Relaxed point defects in Ag6SiSO8 (I41/amd)

Each is one defect in a periodic cell, named by the atoms that it adds and removes. Nearby atoms may have rearranged, and its site needn't be the most stable one. Unless it was free, the lattice is the bulk crystal's, which may come from another functional.

Co in place of one Si atom (Ag24CoO32S4Si3, charge -3, atomic moments summing to 3.9 μB), loosely relaxed in r2SCAN:
64
Lattice="-6.9337 -6.9337 0 6.9337 -6.9337 0 3.4669 -3.4669 9.0276" pbc="T T T"
Ag -5.509 -6.91 0.02
Ag 5.516 -6.89 0.019
Ag -1.42 -3.48 0.019
Ag 1.41 -3.507 0.023
O -1.596 -8.686 1.241
O 1.583 -8.667 1.252
O 3.486 -10.913 1.423
O 5.565 -8.647 1.357
O -3.461 -6.384 1.404
O 3.466 -6.404 1.414
O 3.458 -3.999 1.41
O 1.372 -1.723 1.355
Ag -0.001 -12.136 1.918
Ag -0.002 -5.182 1.901
Co -0.009 -8.67 2.2
S 3.478 -12.123 2.272
Si 6.936 -8.653 2.263
S 3.462 -5.199 2.271
Ag -3.476 -8.665 2.597
Ag 3.474 -8.662 2.608
O 2.272 -12.13 3.124
O -2.257 -5.19 3.133
O 2.258 -5.192 3.126
O 4.664 -5.203 3.129
O -0.011 -10.222 3.236
O 6.94 -7.284 3.177
O 0.002 -7.101 3.213
O 0.008 -3.089 3.174
Ag 1.766 -14.173 4.495
Ag -1.693 -10.082 4.535
Ag 1.67 -10.096 4.533
Ag 5.191 -10.085 4.509
Ag 5.161 -7.257 4.496
Ag -1.674 -7.245 4.52
Ag 1.682 -7.248 4.523
Ag 1.771 -3.15 4.501
O 3.517 -14.222 5.838
O 3.419 -10.058 5.835
O -1.256 -12.2 5.922
O 1.159 -12.198 5.932
O 5.758 -12.089 5.943
O -3.421 -10.029 5.873
O 3.414 -7.317 5.861
O 1.241 -5.15 5.912
Ag 0.005 -8.669 6.43
Ag 6.924 -8.664 6.398
S -0.051 -12.188 6.778
S 6.976 -12.088 6.777
Si 3.437 -8.694 6.757
Si -3.433 -8.648 6.763
Ag 3.467 -12.136 7.111
Ag 3.464 -5.211 7.144
O 2.118 -15.568 7.648
O -0.056 -13.389 7.641
O -0.059 -10.973 7.617
O 6.99 -10.876 7.626
O 4.822 -8.703 7.64
O 0.058 -6.358 7.632
O 2.079 -8.706 7.685
O -2.075 -8.633 7.689
Ag 2.044 -13.86 9.003
Ag 4.901 -13.841 9.016
Ag 2.035 -10.438 9.008
Ag 4.888 -10.414 9.01

Co in place of one Si atom (Ag24CoO32S4Si3, charge -2, atomic moments summing to 4.6 μB), relaxed in r2SCAN:
64
Lattice="-6.9337 -6.9337 0 6.9337 -6.9337 0 3.4669 -3.4669 9.0276" pbc="T T T"
Ag -5.504 -6.924 0.014
Ag 5.508 -6.916 0.015
Ag -1.429 -3.473 0.009
Ag 1.422 -3.483 0.013
O -1.55 -8.672 1.228
O 1.553 -8.666 1.241
O 5.571 -8.661 1.35
O 3.482 -10.919 1.409
O -3.466 -6.396 1.403
O 3.467 -6.403 1.405
O 3.461 -3.992 1.401
O 1.368 -1.733 1.35
Ag 0 -12.12 1.932
Ag -0.002 -5.198 1.929
Co -0.001 -8.662 2.243
S 3.469 -12.127 2.262
Si 6.936 -8.663 2.263
S 3.469 -5.196 2.259
Ag -3.453 -8.665 2.577
Ag 3.461 -8.663 2.578
O 2.256 -12.13 3.107
O -2.268 -5.193 3.128
O 2.27 -5.192 3.122
O 4.68 -5.201 3.106
O 6.937 -7.298 3.181
O 0.001 -3.093 3.181
O -0.009 -10.203 3.271
O -0.001 -7.11 3.257
Ag 1.75 -14.169 4.502
Ag -1.711 -10.084 4.541
Ag 1.701 -10.092 4.534
Ag 5.192 -10.093 4.509
Ag -1.703 -7.244 4.531
Ag 1.709 -7.242 4.524
Ag 5.179 -7.245 4.497
Ag 1.75 -3.161 4.508
O 3.483 -14.236 5.843
O 3.449 -10.041 5.843
O 3.448 -7.314 5.849
O -1.244 -12.175 5.913
O 1.176 -12.171 5.925
O 5.752 -12.106 5.927
O -3.452 -10.032 5.862
O 1.237 -5.172 5.919
Ag -0.002 -8.666 6.437
Ag 6.93 -8.668 6.435
S -0.037 -12.172 6.769
S 6.963 -12.103 6.773
Si -3.453 -8.661 6.77
Si 3.453 -8.678 6.765
Ag 3.467 -12.136 7.108
Ag 3.465 -5.205 7.112
O -0.041 -13.385 7.618
O -0.043 -10.966 7.622
O 6.969 -10.885 7.616
O 0.033 -6.371 7.632
O 2.112 -15.589 7.679
O -2.091 -8.655 7.692
O 2.089 -8.679 7.683
O 4.819 -8.68 7.678
Ag 2.048 -13.853 9.002
Ag 4.894 -13.847 9.01
Ag 2.039 -10.42 9.004
Ag 4.888 -10.415 9.009

Co in place of one Si atom (Ag24CoO32S4Si3, atomic moments summing to 4.8 μB), relaxed in r2SCAN:
64
Lattice="-6.9337 -6.9337 0 6.9337 -6.9337 0 3.4669 -3.4669 9.0276" pbc="T T T"
Ag -5.497 -6.933 0.011
Ag 5.497 -6.935 0.006
Ag -1.437 -3.464 0.002
Ag 1.433 -3.465 0.013
O -1.481 -8.664 1.2
O 1.491 -8.666 1.205
O 5.583 -8.666 1.326
O 1.367 -1.734 1.338
O 3.476 -10.916 1.406
O -3.464 -6.402 1.4
O 3.469 -6.411 1.405
O 3.468 -3.99 1.4
Ag 0.001 -12.112 1.984
Ag -0.002 -5.21 1.985
S 3.469 -12.127 2.257
Co 0.003 -8.66 2.258
S 3.473 -5.198 2.255
Si 0.004 -1.732 2.258
Ag -3.445 -8.665 2.53
Ag 3.454 -8.666 2.533
O 2.254 -12.13 3.103
O -2.259 -5.196 3.115
O 2.266 -5.193 3.112
O 4.686 -5.197 3.103
O 6.934 -7.306 3.184
O -0.003 -3.09 3.186
O 0.003 -10.145 3.316
O 0.003 -7.17 3.308
Ag 1.738 -14.165 4.503
Ag -1.748 -10.109 4.535
Ag 1.748 -10.111 4.539
Ag 5.199 -10.102 4.511
Ag -1.75 -7.224 4.531
Ag 1.751 -7.219 4.531
Ag 5.196 -7.233 4.5
Ag 1.734 -3.169 4.508
O 3.46 -14.247 5.846
O -3.471 -10.03 5.848
O 3.474 -7.313 5.84
O -1.23 -12.15 5.917
O 1.196 -12.148 5.917
O 5.735 -12.128 5.914
O 3.471 -10.027 5.851
O 1.227 -5.191 5.925
Ag -0.006 -8.668 6.486
Ag 6.929 -8.669 6.469
Si 3.46 -15.605 6.773
S -0.017 -12.151 6.766
Si 3.465 -8.665 6.773
S 0.009 -5.19 6.769
Ag 3.466 -12.137 7.057
Ag 3.466 -5.203 7.072
O -0.019 -13.369 7.61
O -0.02 -10.944 7.623
O 6.939 -10.903 7.609
O 0.008 -6.395 7.628
O 2.103 -15.607 7.7
O -2.115 -8.669 7.701
O 2.099 -8.66 7.69
O 4.815 -8.66 7.708
Ag 2.022 -13.881 9.007
Ag 4.91 -13.879 9.009
Ag 2.02 -10.384 9.004
Ag 4.91 -10.386 9.009
